Relaxed structures from a DFT study of RuCp adsorbed on Ru/Si-terminated CsCl-type RuSi(110)

They can include metastable forms and reference structures, such as a clean host or a free molecule. Learned potentials proposed many of the starting structures, and made any amorphous part.

A slab (C5H5Ru33Si32), relaxed in rev-vdW-DF2 with the first 32 atoms held:
75
Lattice="10.1525 0 0 -3.3842 9.5719 0 0 0 22.5" pbc="T T F"
Ru 0.846 1.196 6
Si 3.384 1.196 6
Ru 5.922 1.196 6
Si 8.46 1.196 6
Si 0 3.59 6
Ru 2.538 3.59 6
Si 5.076 3.59 6
Ru 7.614 3.59 6
Ru -0.846 5.982 6
Si 1.692 5.982 6
Ru 4.23 5.982 6
Si 6.768 5.982 6
Si -1.692 8.375 6
Ru 0.846 8.375 6
Si 3.384 8.375 6
Ru 5.922 8.375 6
Si 0 0 8.072
Ru 2.538 0 8.072
Si 5.076 0 8.072
Ru 7.614 0 8.072
Ru -0.846 2.393 8.072
Si 1.692 2.393 8.072
Ru 4.23 2.393 8.072
Si 6.768 2.393 8.072
Si -1.692 4.786 8.072
Ru 0.846 4.786 8.072
Si 3.384 4.786 8.072
Ru 5.922 4.786 8.072
Ru -2.538 7.179 8.072
Si 0 7.179 8.072
Ru 2.538 7.179 8.072
Si 5.076 7.179 8.072
Ru 0.868 1.181 10.087
Ru 5.919 1.202 10.077
Ru 2.531 3.593 10.111
Ru 7.623 3.584 10.104
Ru -0.853 5.984 10.077
Ru 4.236 5.979 10.088
Ru 0.849 8.373 10.081
Ru 5.916 8.382 10.111
Si 3.39 1.201 10.188
Si 8.467 1.203 10.197
Si -0.004 3.581 10.197
Si 5.08 3.59 10.181
Si 1.697 5.987 10.167
Si 6.769 5.979 10.181
Si -1.695 8.368 10.188
Si 3.382 8.369 10.167
Ru -0.82 2.374 12.143
Ru 4.25 2.403 12.127
Ru 5.912 4.792 12.128
Ru 0.823 4.865 12.121
Ru 2.544 7.175 12.119
Ru 7.611 7.157 12.127
Ru 4.148 9.567 12.121
Ru 2.533 0.002 12.169
Si 0.007 7.26 12.248
Si 1.617 9.538 12.248
Si 6.811 2.414 12.255
Si 1.761 2.645 12.33
Si 8.454 4.738 12.255
Si 3.389 4.812 12.304
Si 5.053 7.166 12.304
Si 6.553 9.423 12.331
Ru 1.101 1.016 13.931
H 9.126 2.579 15.397
C -0.165 1.942 15.583
H 1.537 3.405 15.635
H 5.708 9.456 15.62
C -0.181 0.519 15.689
C 1.19 2.377 15.697
C 1.169 0.071 15.934
C 2.016 1.219 15.938
H 3.092 1.223 16.087
H -1.903 8.612 16.078

A slab (C5H5Ru33Si32), relaxed in rev-vdW-DF2 with the first 32 atoms held:
75
Lattice="10.1525 0 0 -3.3842 9.5719 0 0 0 22.5" pbc="T T F"
Ru 0.846 1.196 6
Si 3.384 1.196 6
Ru 5.922 1.196 6
Si 8.46 1.196 6
Si 0 3.59 6
Ru 2.538 3.59 6
Si 5.076 3.59 6
Ru 7.614 3.59 6
Ru -0.846 5.982 6
Si 1.692 5.982 6
Ru 4.23 5.982 6
Si 6.768 5.982 6
Si -1.692 8.375 6
Ru 0.846 8.375 6
Si 3.384 8.375 6
Ru 5.922 8.375 6
Si 0 0 8.072
Ru 2.538 0 8.072
Si 5.076 0 8.072
Ru 7.614 0 8.072
Ru -0.846 2.393 8.072
Si 1.692 2.393 8.072
Ru 4.23 2.393 8.072
Si 6.768 2.393 8.072
Si -1.692 4.786 8.072
Ru 0.846 4.786 8.072
Si 3.384 4.786 8.072
Ru 5.922 4.786 8.072
Ru -2.538 7.179 8.072
Si 0 7.179 8.072
Ru 2.538 7.179 8.072
Si 5.076 7.179 8.072
Ru 0.838 1.202 10.104
Ru 5.93 1.194 10.111
Ru 2.542 3.584 10.077
Ru 7.593 3.607 10.087
Ru -0.839 5.978 10.11
Ru 4.228 5.984 10.082
Ru 0.841 8.38 10.089
Ru 5.929 8.374 10.077
Si 3.38 1.196 10.182
Si 8.463 1.204 10.197
Si -0.007 3.583 10.197
Si 5.071 3.584 10.189
Si 1.695 5.988 10.167
Si 6.772 5.99 10.187
Si -1.693 8.379 10.181
Si 3.379 8.37 10.167
Ru 4.21 2.384 12.128
Ru 9.278 2.41 12.142
Ru 0.927 4.791 12.121
Ru -2.535 7.2 12.126
Ru 2.532 7.182 12.119
Ru 4.253 9.492 12.121
Ru -0.836 9.566 12.128
Si 3.46 4.819 12.248
Ru 5.931 4.782 12.17
Si 5.07 7.096 12.249
Si 0.006 0.047 12.255
Si 6.697 2.139 12.333
Si 1.648 2.371 12.256
Si -1.481 4.931 12.326
Si 0.023 7.192 12.304
Si 1.688 9.545 12.306
Ru 7.36 3.768 13.934
H -0.676 2.162 15.37
H 6.899 1.389 15.646
C 8.631 2.817 15.568
H -0.583 4.857 15.589
C 7.269 2.41 15.702
C -1.475 4.24 15.672
C 7.342 4.716 15.937
C 6.471 3.586 15.953
H 5.396 3.604 16.118
H 7.053 5.754 16.084
